Relaxed point defects in GeSnSe2 (R3m)

Each is one defect in a periodic cell, named by the atoms that it adds and removes. Nearby atoms may have rearranged, and its site needn't be the most stable one. Unless it was free, the lattice is the bulk crystal's, which may come from another functional.

One Se vacancy (Ge12Se23Sn12, charge +2), relaxed in r2SCAN:
47
Lattice="-8.1268 2.346 -7.2528 -2.0317 -8.211 -7.2528 -10.1585 1.173 7.2528" pbc="T T T"
Sn -10.08 -3.513 -10.872
Se -10.166 -5.868 -9.357
Se -12.077 -2.321 -9.424
Se -6.076 -5.857 -9.224
Se -8.115 -2.318 -9.188
Ge -15.994 -4.877 -7.44
Ge -4.088 -4.787 -7.296
Ge -12.164 -4.743 -7.271
Ge -10.261 -1.263 -7.291
Ge -6.193 -1.171 -7.279
Ge -8.137 -4.696 -7.227
Se -4.024 -7.129 -5.995
Se -14.154 -3.518 -6.035
Se -12.224 -0.007 -6.04
Se -8.209 0.074 -5.982
Se -8.107 -7.001 -5.943
Se -10.12 -3.523 -5.949
Se -6.024 -3.474 -5.945
Sn -6.117 -5.869 -3.728
Sn -12.269 -2.378 -3.681
Sn -8.128 -2.373 -3.74
Sn -4.051 -2.335 -3.661
Sn -14.292 1.115 -3.696
Sn -10.206 -5.897 -3.63
Sn -14.254 -5.845 -3.581
Sn -10.168 1.168 -3.641
Sn -6.063 1.244 -3.648
Sn -16.414 -2.433 -3.547
Se -8.041 -4.637 -2.23
Se -14.338 -1.238 -2.176
Se -6.025 -1.072 -2.183
Se -12.204 -4.636 -2.11
Se -16.228 2.312 -2.128
Se -10.131 -1.287 -2.026
Se -1.918 -1.101 -1.95
Se -12.295 2.433 -2.022
Ge -10.183 -3.199 -0.222
Ge -0.234 -0.144 -0.157
Ge -6.152 -3.558 -0.084
Ge -12.191 -0.009 -0.068
Ge -8.136 0.043 -0.018
Ge -4.179 -0.049 -0.036
Se -12.147 -2.271 1.159
Se -8.092 -2.284 1.207
Se -14.125 1.185 1.182
Se -10.119 1.196 1.271
Sn -10.16 -1.217 3.682

One Se vacancy (Ge12Se23Sn12, charge -2), loosely relaxed in r2SCAN:
47
Lattice="-8.1268 2.346 -7.2528 -2.0317 -8.211 -7.2528 -10.1585 1.173 7.2528" pbc="T T T"
Se -6.059 -5.716 -9.41
Se -12.219 -2.259 -9.273
Se -8.09 -2.293 -9.337
Sn -10.17 -6.149 -9.06
Ge -12.1 -4.78 -7.351
Ge -8.349 -4.728 -7.386
Ge -10.263 -1.183 -7.43
Ge -16.277 -4.623 -7.315
Ge -6.207 -1.201 -7.337
Se -12.14 0.057 -6.165
Se -3.982 -6.955 -6.059
Se -18.27 -3.314 -6.052
Se -8.109 -6.946 -6.009
Se -14.247 -3.392 -6.049
Se -10.196 -3.444 -6.042
Se -5.954 -3.412 -5.958
Se -8.087 0.127 -6.009
Sn -4.04 -2.413 -3.752
Sn -8.11 -2.316 -3.77
Sn -6.11 1.272 -3.794
Sn -14.297 -5.825 -3.694
Sn -10.163 -5.835 -3.706
Sn -16.355 -2.253 -3.674
Sn -12.216 -2.281 -3.716
Sn -10.298 1.238 -3.657
Sn -6.059 -5.831 -3.634
Sn -14.216 1.237 -3.629
Se -6.022 -1.093 -2.35
Se -12.172 -4.592 -2.2
Se -8.057 -4.611 -2.17
Se -10.136 -1.123 -2.219
Se -14.164 -1.077 -2.072
Se -16.248 2.409 -2.149
Se -2.032 -1.031 -2.046
Se -12.25 2.457 -2.033
Ge -5.972 -3.631 -0.248
Ge -10.187 -3.413 -0.174
Ge -12.332 -0.073 -0.154
Ge -3.922 -0.006 -0.157
Ge -12.187 -6.987 -0.068
Ge -14.259 -3.487 -0.077
Ge -8.183 0.203 0.198
Se -12.13 -2.346 1.128
Se -14.145 1.225 1.136
Se -8.151 -2.087 1.154
Se -10.102 1.285 1.368
Sn -10.224 -1.234 3.635

One Se vacancy (Ge12Se23Sn12, charge -3, atomic moments summing to 0.6 μB), relaxed in r2SCAN:
47
Lattice="-8.1268 2.346 -7.2528 -2.0317 -8.211 -7.2528 -10.1585 1.173 7.2528" pbc="T T T"
Se -6.046 -5.767 -9.339
Se -8.089 -2.248 -9.33
Sn -10.157 -5.84 -9.228
Se -12.228 -2.245 -9.239
Ge -12.104 -4.76 -7.392
Ge -8.323 -4.717 -7.398
Ge -10.288 -1.177 -7.44
Ge -6.208 -1.2 -7.366
Ge -16.255 -4.646 -7.315
Se -3.978 -6.971 -6.052
Se -10.176 -3.454 -6.059
Se -12.162 0.059 -6.141
Se -8.086 -6.931 -6.009
Se -18.275 -3.398 -6.04
Se -14.245 -3.41 -6.018
Se -5.964 -3.397 -5.981
Se -8.072 0.115 -6.018
Sn -14.314 -5.826 -3.669
Sn -10.175 -5.844 -3.739
Sn -4.058 -2.403 -3.678
Sn -16.38 -2.262 -3.702
Sn -12.2 -2.285 -3.704
Sn -8.115 -2.312 -3.725
Sn -14.244 1.214 -3.72
Sn -6.101 1.256 -3.744
Sn -6.046 -5.822 -3.64
Sn -10.25 1.233 -3.647
Se -12.168 -4.604 -2.198
Se -8.067 -4.634 -2.182
Se -10.113 -1.138 -2.156
Se -6.052 -1.13 -2.24
Se -16.234 2.408 -2.191
Se -14.17 -1.094 -2.126
Se -12.239 2.445 -2.077
Se -2.029 -1.065 -2.041
Ge -6.056 -3.569 -0.159
Ge -12.196 -7.01 -0.073
Ge -14.279 -3.499 -0.081
Ge -10.146 -3.434 -0.071
Ge -12.288 -0.052 -0.149
Ge -3.974 0.041 -0.133
Ge -8.19 0.268 -0.027
Se -14.114 1.223 1.115
Se -12.129 -2.328 1.155
Se -8.156 -2.258 1.323
Se -10.113 1.28 1.289
Sn -10.205 -1.239 3.583

One Ge vacancy (Ge11Se24Sn12, charge -2), loosely relaxed in r2SCAN:
47
Lattice="-8.1268 2.346 -7.2528 -2.0317 -8.211 -7.2528 -10.1585 1.173 7.2528" pbc="T T T"
Sn -10.202 -3.551 -10.985
Se -10.138 -5.847 -9.401
Se -6.058 -5.844 -9.351
Se -12.15 -2.329 -9.413
Se -8.093 -2.33 -9.374
Ge -12.239 -4.748 -7.345
Ge -8.178 -4.728 -7.327
Ge -16.324 -4.619 -7.26
Ge -10.114 -1.197 -7.251
Ge -4.159 -4.782 -7.218
Ge -6.211 -1.214 -7.202
Se -8.108 -7.004 -6.058
Se -14.137 -3.479 -6.026
Se -10.128 -3.511 -6.045
Se -12.114 0.039 -6.049
Se -4.165 -6.926 -5.863
Se -6.134 -3.526 -5.94
Se -18.157 -3.449 -5.923
Se -8.081 -0.118 -5.835
Sn -6.112 -5.892 -3.695
Sn -16.301 -2.38 -3.691
Sn -12.204 -2.37 -3.66
Sn -8.149 -2.349 -3.729
Sn -4.005 -2.321 -3.675
Sn -10.188 1.145 -3.681
Sn -6.15 1.14 -3.735
Sn -14.233 1.171 -3.662
Sn -14.233 -5.877 -3.627
Sn -10.152 -5.861 -3.608
Se -6.068 -1.148 -2.179
Se -12.158 -4.68 -2.102
Se -14.142 -1.117 -2.12
Se -10.123 -1.129 -2.109
Se -1.976 -1.132 -2.085
Se -16.23 2.362 -2.12
Se -12.13 2.364 -2.092
Se -8.139 -4.693 -1.964
Ge -6.128 -3.557 -0.094
Ge -12.293 -0.071 -0.064
Ge -8.195 -0.037 -0.087
Ge -10.116 -3.635 -0.014
Ge -4.058 0.056 -0.011
Se -12.152 -2.344 1.243
Se -8.05 -2.297 1.237
Se -10.097 1.203 1.215
Se -14.204 1.198 1.251
Sn -10.17 -1.182 3.611

One Sn vacancy (Ge12Se24Sn11, charge -2), relaxed in r2SCAN:
47
Lattice="-8.1268 2.346 -7.2528 -2.0317 -8.211 -7.2528 -10.1585 1.173 7.2528" pbc="T T T"
Sn -10.182 -3.538 -10.958
Se -10.132 -5.855 -9.443
Se -6.064 -5.832 -9.378
Se -12.151 -2.321 -9.412
Se -8.092 -2.329 -9.354
Ge -16.327 -4.74 -7.354
Ge -12.224 -4.719 -7.313
Ge -8.14 -4.705 -7.278
Ge -10.235 -1.231 -7.313
Se -8.111 -7.028 -6.052
Se -12.139 0.034 -6.063
Se -4.001 -7.033 -5.979
Se -18.246 -3.497 -6.012
Se -14.169 -3.505 -6.045
Se -10.132 -3.53 -6.03
Se -8.101 0.042 -5.985
Se -6.1 -3.509 -5.908
Sn -8.158 -2.474 -3.66
Sn -4.101 -2.379 -3.735
Sn -10.24 1.114 -3.703
Sn -6.119 1.145 -3.705
Sn -14.154 -5.835 -3.579
Sn -6.213 -5.846 -3.649
Sn -16.268 -2.351 -3.646
Sn -12.23 -2.431 -3.546
Sn -14.322 1.189 -3.539
Se -6.053 -1.158 -2.153
Se -8.078 -4.664 -2.056
Se -10.147 -1.169 -2.086
Se -1.984 -1.144 -2.096
Se -12.181 2.346 -2.092
Se -12.227 -4.62 -1.951
Se -14.234 -1.166 -2.028
Se -16.219 2.307 -1.94
Ge -6.252 -3.615 -0.178
Ge -14.137 -3.585 -0.097
Ge -10.223 -3.564 -0.099
Ge -4.126 -0.063 -0.069
Ge -12.106 0.032 -0.05
Ge -8.144 -0.028 -0.076
Ge -0.036 -0.045 -0.05
Ge -16.256 0.083 -0.107
Se -12.102 -2.302 1.241
Se -8.088 -2.315 1.189
Se -14.137 1.224 1.226
Se -10.061 1.228 1.241
Sn -10.096 -1.134 3.694

One interstitial Se atom (Ge12Se25Sn12, charge -2), loosely relaxed in r2SCAN:
49
Lattice="-8.1268 2.346 -7.2528 -2.0317 -8.211 -7.2528 -10.1585 1.173 7.2528" pbc="T T T"
Sn -10.077 -3.676 -10.741
Se -6.047 -5.819 -9.276
Se -8.074 -2.321 -9.33
Se -11.926 -2.572 -9.116
Se -10.108 -5.855 -8.992
Ge -16.354 -4.569 -7.746
Ge -8.011 -4.648 -7.275
Ge -10.085 -1.186 -7.323
Ge -12.21 -4.664 -7.247
Ge -14.115 -1.122 -7.19
Se -17.977 -3.406 -6.27
Se -5.863 -3.352 -6.237
Se -7.959 0.033 -6.068
Se -3.997 -6.943 -6.011
Se -7.956 -6.932 -5.9
Se -9.98 -3.42 -5.914
Se -14.072 -3.344 -5.949
Se -12.039 0.073 -5.94
Sn -6.081 -6.013 -3.855
Sn -10.188 -5.879 -3.881
Sn -8.294 -2.218 -3.767
Sn -14.221 1.141 -3.767
Sn -16.272 -2.362 -3.724
Sn -12.227 -2.374 -3.723
Sn -14.369 -6.145 -3.599
Sn -10.045 1.217 -3.606
Sn -6.164 1.298 -3.456
Sn -5.162 -2.96 -3.37
Se -8.055 -4.622 -2.434
Se -16.169 2.438 -2.261
Se -12.059 -4.681 -2.217
Se -14.186 -1.153 -2.202
Se -12.038 2.359 -2.168
Se -10.118 -1.02 -2.045
Se -6.166 -0.842 -1.831
Se -1.785 -1.018 -1.637
Ge -10.093 -3.709 -0.397
Ge -14.056 -3.595 -0.156
Ge -16.224 0.188 -0.235
Ge -4.047 0.035 -0.05
Ge -8.258 -0.088 0.007
Ge -12.519 -0.191 0.392
Se -14.387 1.681 0.957
Se -11.833 -2.791 1.07
Se -7.943 -2.352 1.315
Se -10.19 1.181 1.393
Se -13.216 -0.549 2.808
Sn -10.485 -1.155 3.61
Ge -10.213 1.15 7.171

One interstitial Ge atom (Ge13Se24Sn12, charge +4), relaxed in r2SCAN:
49
Lattice="-8.1268 2.346 -7.2528 -2.0317 -8.211 -7.2528 -10.1585 1.173 7.2528" pbc="T T T"
Sn -10.222 -3.567 -10.901
Se -10.162 -5.845 -9.405
Se -12.195 -2.364 -9.37
Se -6.154 -5.871 -9.3
Se -8.157 -2.354 -9.294
Ge -8.271 -4.798 -7.269
Ge -16.302 -4.687 -7.324
Ge -12.17 -4.468 -7.322
Ge -10.265 -1.187 -7.278
Ge -4.24 -4.944 -7.247
Ge -6.405 -1.287 -7.249
Ge -14.314 -1.226 -7.249
Se -18.233 -3.505 -6.024
Se -14.209 -3.467 -5.981
Se -10.188 -3.453 -5.967
Se -8.186 -0.006 -5.966
Se -8.093 -7.088 -5.945
Se -4.076 -7.101 -5.923
Se -6.24 -3.617 -5.873
Se -12.188 0.013 -5.935
Sn -10.14 1.165 -3.867
Sn -6.117 -5.78 -3.668
Sn -12.285 -2.446 -3.671
Sn -8.034 -2.424 -3.668
Sn -14.346 1.122 -3.679
Sn -14.327 -5.905 -3.58
Sn -16.445 -2.455 -3.632
Sn -4.092 -2.355 -3.577
Sn -6.177 1.133 -3.632
Sn -10.218 -5.894 -3.531
Se -8.136 -4.686 -2.052
Se -6.111 -1.158 -2.084
Se -10.163 -1.12 -2.103
Se -12.126 2.289 -2.119
Se -12.224 -4.692 -2.005
Se -14.305 -1.221 -2.035
Se -2.038 -1.165 -2.04
Se -16.29 2.338 -2.036
Ge -11.216 0.544 -0.664
Ge -10.203 -3.596 -0.08
Ge -7.919 -0.124 -0.051
Ge -4.128 -0.099 -0.007
Ge -0.019 -0.051 -0.044
Ge -13.197 -0.567 0.109
Se -9.89 1.338 1.147
Se -12.325 -2.497 1.291
Se -8.073 -2.352 1.286
Se -14.398 1.167 1.298
Sn -10.24 -1.222 3.66

One interstitial Ge atom (Ge13Se24Sn12, charge +2), loosely relaxed in r2SCAN:
49
Lattice="-8.1268 2.346 -7.2528 -2.0317 -8.211 -7.2528 -10.1585 1.173 7.2528" pbc="T T T"
Sn -10.208 -3.582 -10.879
Se -12.206 -2.296 -9.392
Se -6.069 -5.859 -9.313
Se -8.142 -2.316 -9.323
Se -10.185 -5.88 -9.198
Ge -8.264 -4.742 -7.294
Ge -12.174 -4.609 -7.339
Ge -10.241 -1.214 -7.35
Ge -16.304 -4.665 -7.248
Ge -6.381 -1.235 -7.224
Se -4.026 -7.131 -6.094
Se -8.156 -6.996 -5.958
Se -18.28 -3.515 -5.987
Se -10.168 -3.501 -6.037
Se -12.182 0.017 -6.012
Se -8.19 0.009 -6.027
Se -14.146 -3.445 -5.94
Se -6.388 -3.542 -5.77
Sn -8.113 -2.427 -3.773
Sn -14.307 -5.874 -3.686
Sn -6.08 -5.818 -3.741
Sn -16.35 -2.41 -3.684
Sn -12.212 -2.384 -3.712
Sn -14.254 1.162 -3.75
Sn -10.18 -5.931 -3.586
Sn -4.048 -2.329 -3.606
Sn -6.163 1.149 -3.626
Sn -10.13 1.179 -3.592
Se -14.227 -1.168 -2.289
Se -8.073 -4.719 -2.228
Se -6.082 -1.208 -2.16
Se -2.046 -1.154 -2.096
Se -16.212 2.332 -2.062
Se -12.261 -4.627 -1.997
Se -12.166 2.226 -1.997
Se -10.28 -1.049 -1.947
Ge -11.663 0.318 -0.436
Ge -14.14 -3.857 -0.163
Ge -4.138 -0.072 -0.071
Ge -8.072 0.014 -0.052
Ge -10.103 -3.583 -0.005
Ge -6.124 -3.53 0.002
Ge -13.675 -0.916 0.452
Se -10.077 1.269 1.186
Se -8.035 -2.3 1.317
Se -11.973 -2.682 1.434
Se -14.431 1.455 1.44
Sn -10.19 -1.213 3.591
Ge -10.128 1.115 7.126

One interstitial Ge atom (Ge13Se24Sn12, charge +3, atomic moments summing to 0.7 μB), loosely relaxed in r2SCAN:
49
Lattice="-8.1268 2.346 -7.2528 -2.0317 -8.211 -7.2528 -10.1585 1.173 7.2528" pbc="T T T"
Sn -10.205 -3.577 -10.876
Se -12.204 -2.317 -9.393
Se -6.099 -5.876 -9.327
Se -8.133 -2.326 -9.3
Se -10.182 -5.846 -9.228
Ge -12.158 -4.594 -7.352
Ge -4.007 -4.985 -7.311
Ge -8.268 -4.769 -7.279
Ge -16.302 -4.651 -7.263
Ge -10.248 -1.206 -7.307
Ge -6.384 -1.282 -7.227
Ge -14.252 -1.187 -7.247
Se -4.037 -7.144 -6.032
Se -8.141 -7.034 -5.969
Se -18.281 -3.511 -6.036
Se -10.171 -3.499 -6.021
Se -14.156 -3.442 -5.977
Se -8.196 -0.003 -6.017
Se -12.173 0.032 -5.948
Se -6.312 -3.581 -5.81
Sn -14.306 -5.885 -3.659
Sn -6.086 -5.826 -3.688
Sn -16.39 -2.433 -3.681
Sn -12.249 -2.414 -3.733
Sn -8.075 -2.409 -3.738
Sn -14.286 1.153 -3.74
Sn -4.063 -2.334 -3.607
Sn -10.124 1.165 -3.64
Sn -6.167 1.156 -3.621
Sn -10.205 -5.897 -3.549
Se -14.266 -1.199 -2.291
Se -8.087 -4.693 -2.161
Se -6.088 -1.196 -2.148
Se -2.044 -1.163 -2.092
Se -16.236 2.351 -2.057
Se -12.241 -4.642 -1.987
Se -10.262 -1.095 -2.01
Se -12.164 2.22 -2.04
Ge -11.575 0.344 -0.491
Ge -8.026 -0.031 -0.072
Ge -10.125 -3.572 -0.033
Ge -4.136 -0.058 -0.043
Ge -13.612 -0.778 0.368
Se -10.034 1.26 1.156
Se -8.044 -2.31 1.288
Se -12.064 -2.632 1.374
Se -14.396 1.454 1.445
Sn -10.205 -1.214 3.624
Ge -10.145 1.117 7.139

One interstitial Sn atom (Ge12Se24Sn13, charge +4), loosely relaxed in r2SCAN:
49
Lattice="-8.1268 2.346 -7.2528 -2.0317 -8.211 -7.2528 -10.1585 1.173 7.2528" pbc="T T T"
Sn -10.24 -3.604 -10.941
Se -12.167 -2.333 -9.406
Se -6.066 -5.858 -9.325
Se -8.107 -2.352 -9.342
Se -10.172 -5.839 -9.226
Ge -8.318 -4.835 -7.369
Ge -12.109 -4.602 -7.356
Ge -6.547 -1.423 -7.367
Ge -4.415 -4.976 -7.342
Ge -16.326 -4.642 -7.257
Ge -10.25 -1.215 -7.306
Ge -14.244 -1.179 -7.192
Se -10.134 -3.517 -6.053
Se -4.098 -7.099 -6.035
Se -8.119 -7.039 -5.991
Se -18.343 -3.556 -6.049
Se -14.113 -3.443 -5.986
Se -8.146 -0.016 -6.038
Se -6.347 -3.695 -5.898
Se -12.119 0.031 -5.916
Sn -16.383 -2.439 -3.785
Sn -12.201 -2.435 -3.789
Sn -14.32 1.174 -3.794
Sn -10.179 1.138 -3.668
Sn -14.221 -5.835 -3.62
Sn -6.126 -5.833 -3.627
Sn -8.117 -2.386 -3.649
Sn -4.086 -2.358 -3.587
Sn -6.203 1.154 -3.649
Sn -10.181 -5.869 -3.493
Se -14.28 -1.229 -2.456
Se -6.099 -1.171 -2.152
Se -2.034 -1.17 -2.179
Se -8.061 -4.633 -2.089
Se -10.233 -1.11 -2.031
Se -12.128 2.227 -2.037
Se -16.183 2.367 -1.996
Se -12.067 -4.585 -1.896
Ge -11.498 0.388 -0.455
Ge -10.272 -3.638 -0.01
Ge -4.147 -0.069 -0.03
Ge -7.994 -0.033 -0.048
Sn -13.783 -0.797 0.379
Se -9.975 1.292 1.225
Se -7.995 -2.29 1.343
Se -11.953 -2.546 1.541
Se -14.147 1.636 1.66
Sn -10.167 -1.222 3.569
Ge -10.195 1.105 7.11

One interstitial Sn atom (Ge12Se24Sn13, charge +2), loosely relaxed in r2SCAN:
49
Lattice="-8.1268 2.346 -7.2528 -2.0317 -8.211 -7.2528 -10.1585 1.173 7.2528" pbc="T T T"
Sn -10.213 -3.595 -10.923
Se -12.159 -2.323 -9.378
Se -6.026 -5.851 -9.344
Se -8.124 -2.318 -9.315
Se -10.178 -5.868 -9.182
Ge -10.289 -1.228 -7.363
Ge -8.302 -4.765 -7.328
Ge -12.167 -4.646 -7.346
Ge -6.562 -1.368 -7.299
Ge -16.331 -4.672 -7.229
Ge -14.244 -1.179 -7.234
Se -3.998 -7.11 -6.132
Se -10.169 -3.503 -6.072
Se -8.143 -6.99 -5.967
Se -18.314 -3.525 -6.009
Se -12.163 0.048 -6.009
Se -8.173 0.013 -6.011
Se -14.11 -3.404 -5.904
Se -6.52 -3.531 -5.742
Sn -14.28 -5.867 -3.759
Sn -16.337 -2.409 -3.758
Sn -12.2 -2.394 -3.764
Sn -8.167 -2.436 -3.766
Sn -14.263 1.196 -3.784
Sn -6.104 -5.839 -3.725
Sn -6.173 1.14 -3.709
Sn -10.154 -5.941 -3.537
Sn -4.069 -2.343 -3.541
Sn -10.15 1.177 -3.541
Se -14.238 -1.17 -2.42
Se -8.035 -4.703 -2.201
Se -6.103 -1.162 -2.181
Se -2.035 -1.149 -2.149
Se -12.174 2.267 -1.99
Se -16.107 2.388 -1.974
Se -12.195 -4.554 -1.925
Se -10.278 -1.028 -1.904
Ge -14.231 -3.995 -0.377
Ge -11.678 0.34 -0.396
Ge -4.171 -0.071 -0.076
Ge -8.089 0.027 -0.068
Ge -10.115 -3.577 0.016
Sn -13.87 -1.105 0.509
Se -10.045 1.282 1.22
Se -7.983 -2.291 1.323
Se -11.783 -2.605 1.615
Se -14.301 1.551 1.593
Sn -10.132 -1.184 3.599
Ge -10.119 1.084 7.106

One interstitial Sn atom (Ge12Se24Sn13, charge +3, atomic moments summing to 0.7 μB), loosely relaxed in r2SCAN:
49
Lattice="-8.1268 2.346 -7.2528 -2.0317 -8.211 -7.2528 -10.1585 1.173 7.2528" pbc="T T T"
Sn -10.217 -3.595 -10.922
Se -6.012 -5.858 -9.365
Se -12.177 -2.325 -9.398
Se -8.118 -2.328 -9.323
Se -10.16 -5.865 -9.195
Ge -8.3 -4.766 -7.327
Ge -12.145 -4.625 -7.347
Ge -6.578 -1.405 -7.285
Ge -10.271 -1.211 -7.33
Ge -16.362 -4.68 -7.234
Ge -14.237 -1.192 -7.213
Se -4.014 -7.109 -6.124
Se -10.161 -3.499 -6.065
Se -8.148 -6.993 -5.972
Se -18.338 -3.525 -6.023
Se -12.166 0.049 -5.969
Se -8.194 0.001 -6.008
Se -14.114 -3.43 -5.924
Se -6.501 -3.541 -5.74
Sn -14.258 -5.873 -3.757
Sn -16.348 -2.414 -3.783
Sn -12.21 -2.404 -3.777
Sn -14.264 1.206 -3.787
Sn -6.105 -5.831 -3.698
Sn -8.146 -2.428 -3.728
Sn -6.168 1.147 -3.694
Sn -4.079 -2.339 -3.56
Sn -10.156 1.161 -3.555
Sn -10.154 -5.917 -3.524
Se -14.262 -1.181 -2.453
Se -8.042 -4.7 -2.157
Se -6.103 -1.16 -2.179
Se -2.04 -1.154 -2.168
Se -12.179 2.252 -1.999
Se -16.113 2.41 -1.964
Se -12.198 -4.566 -1.912
Se -10.281 -1.049 -1.93
Ge -14.261 -3.978 -0.362
Ge -11.642 0.341 -0.4
Ge -4.159 -0.068 -0.059
Ge -8.053 0.029 -0.075
Ge -10.132 -3.57 0.021
Sn -13.858 -1.068 0.463
Se -10.026 1.277 1.216
Se -7.997 -2.291 1.305
Se -11.79 -2.562 1.621
Se -14.269 1.544 1.593
Sn -10.133 -1.188 3.613
Ge -10.131 1.085 7.101

Se in place of one Ge atom (Ge11Se25Sn12, charge +2), relaxed in r2SCAN:
48
Lattice="-8.1268 2.346 -7.2528 -2.0317 -8.211 -7.2528 -10.1585 1.173 7.2528" pbc="T T T"
Sn -10.199 -3.548 -10.9
Se -6.118 -5.839 -9.486
Se -8.125 -2.339 -9.417
Se -10.135 -5.836 -9.347
Se -12.185 -2.294 -9.336
Ge -10.27 -1.291 -7.366
Ge -12.22 -4.721 -7.282
Ge -8.13 -4.706 -7.33
Ge -16.291 -4.683 -7.235
Se -8.538 2.058 -7.123
Se -5.998 -3.468 -6.104
Se -8.137 -0.055 -6.093
Se -8.085 -6.988 -6.017
Se -4.02 -6.989 -6.017
Se -14.155 -3.481 -5.953
Se -10.09 -3.484 -5.995
Se -12.166 -0.021 -6.038
Se -18.084 -3.383 -5.844
Sn -16.322 -2.37 -3.792
Sn -14.25 -5.873 -3.728
Sn -6.1 -5.914 -3.661
Sn -4.164 -2.379 -3.655
Sn -6.151 1.174 -3.68
Sn -10.192 -5.893 -3.615
Sn -12.213 -2.373 -3.598
Sn -8.142 -2.326 -3.622
Sn -14.262 1.163 -3.581
Sn -10.191 1.164 -3.603
Se -8.047 -4.642 -2.152
Se -2.107 -1.202 -2.231
Se -12.201 -4.689 -2.115
Se -10.1 -1.149 -2.077
Se -6.024 -1.107 -2.059
Se -16.245 2.361 -2.086
Se -12.16 2.394 -2.078
Se -14.161 -1.137 -2.009
Ge -14.156 -3.422 -0.088
Ge -16.137 -0.064 -0.135
Ge -4.183 -0.097 -0.061
Ge -6.125 -3.559 -0.03
Ge -10.137 -3.545 0
Ge -12.23 -0.028 -0.038
Ge -8.19 0.021 -0.049
Se -12.115 -2.311 1.235
Se -8.081 -2.281 1.231
Se -14.174 1.211 1.238
Se -10.084 1.257 1.28
Sn -10.171 -1.205 3.559

Se in place of one Ge atom (Ge11Se25Sn12, charge +1, atomic moments summing to 0.7 μB), loosely relaxed in r2SCAN:
48
Lattice="-8.1268 2.346 -7.2528 -2.0317 -8.211 -7.2528 -10.1585 1.173 7.2528" pbc="T T T"
Sn -10.2 -3.56 -10.913
Se -6.105 -5.834 -9.456
Se -12.17 -2.329 -9.354
Se -8.114 -2.335 -9.428
Se -10.138 -5.841 -9.337
Ge -10.247 -1.28 -7.351
Ge -12.206 -4.725 -7.287
Ge -8.163 -4.741 -7.332
Ge -16.253 -4.67 -7.232
Se -8.486 2.112 -6.958
Se -6.042 -3.495 -6.151
Se -4.105 -6.925 -6.061
Se -8.092 -0.138 -6.06
Se -8.086 -7.01 -6.017
Se -14.123 -3.473 -5.969
Se -10.108 -3.502 -6.004
Se -12.159 0.008 -6.043
Se -18.004 -3.348 -5.83
Sn -16.293 -2.362 -3.775
Sn -14.256 -5.89 -3.718
Sn -4.148 -2.388 -3.701
Sn -6.155 1.166 -3.673
Sn -10.209 -5.892 -3.592
Sn -6.111 -5.891 -3.635
Sn -12.21 -2.38 -3.606
Sn -8.15 -2.333 -3.625
Sn -14.263 1.171 -3.581
Sn -10.186 1.169 -3.61
Se -2.121 -1.214 -2.249
Se -12.192 -4.68 -2.095
Se -8.073 -4.646 -2.119
Se -10.104 -1.133 -2.088
Se -6.066 -1.127 -2.095
Se -16.249 2.358 -2.079
Se -12.155 2.388 -2.087
Se -14.138 -1.131 -2.022
Ge -14.214 -3.435 -0.125
Ge -16.203 -0.074 -0.142
Ge -4.182 -0.075 -0.087
Ge -12.247 -0.033 -0.051
Ge -8.183 0.016 -0.051
Ge -10.103 -3.529 0.009
Ge -6.114 -3.545 -0.039
Se -12.126 -2.307 1.231
Se -8.055 -2.264 1.247
Se -14.175 1.211 1.238
Se -10.084 1.24 1.275
Sn -10.194 -1.194 3.545

Se in place of one Sn atom (Ge12Se25Sn11, charge +2), loosely relaxed in r2SCAN:
48
Lattice="-8.1268 2.346 -7.2528 -2.0317 -8.211 -7.2528 -10.1585 1.173 7.2528" pbc="T T T"
Sn -10.204 -3.516 -10.849
Se -6.036 -5.851 -9.36
Se -8.1 -2.271 -9.4
Se -10.12 -5.79 -9.292
Se -12.16 -2.281 -9.291
Ge -8.195 -4.753 -7.35
Ge -16.335 -4.711 -7.296
Ge -12.19 -4.744 -7.347
Ge -10.166 -1.26 -7.233
Ge -8.166 2.3 -7.221
Se -5.967 -3.447 -6.201
Se -14.277 -3.551 -6.121
Se -8.11 -6.995 -5.993
Se -4.058 -6.951 -5.993
Se -18.274 -3.532 -5.965
Se -10.13 -3.548 -6.01
Se -8.017 -0.031 -5.996
Se -12.104 0.059 -5.861
Sn -14.18 1.165 -3.785
Sn -14.228 -5.882 -3.708
Sn -16.253 -2.355 -3.675
Sn -12.177 -2.338 -3.746
Sn -10.17 1.156 -3.736
Sn -6.156 -5.814 -3.592
Sn -8.106 -2.439 -3.612
Sn -4.102 -2.362 -3.65
Sn -6.137 1.161 -3.59
Se -10.54 -6.043 -3.193
Se -14.14 -1.113 -2.257
Se -10.13 -1.176 -2.22
Se -1.994 -1.173 -2.24
Se -12.149 2.379 -2.196
Se -6.071 -1.143 -2.061
Se -16.333 2.425 -2.087
Se -12.149 -4.692 -1.951
Se -7.981 -4.598 -1.853
Ge -6.26 -3.647 -0.155
Ge -14.247 -3.599 -0.091
Ge -16.268 0.006 -0.094
Ge -8.084 -0.036 -0.074
Ge -10.192 -3.607 -0.006
Ge -12.191 0.016 -0.019
Ge -4.122 0.014 0.016
Se -8.097 -2.346 1.221
Se -10.147 1.163 1.201
Se -12.124 -2.273 1.291
Se -14.133 1.243 1.297
Sn -10.198 -1.21 3.451
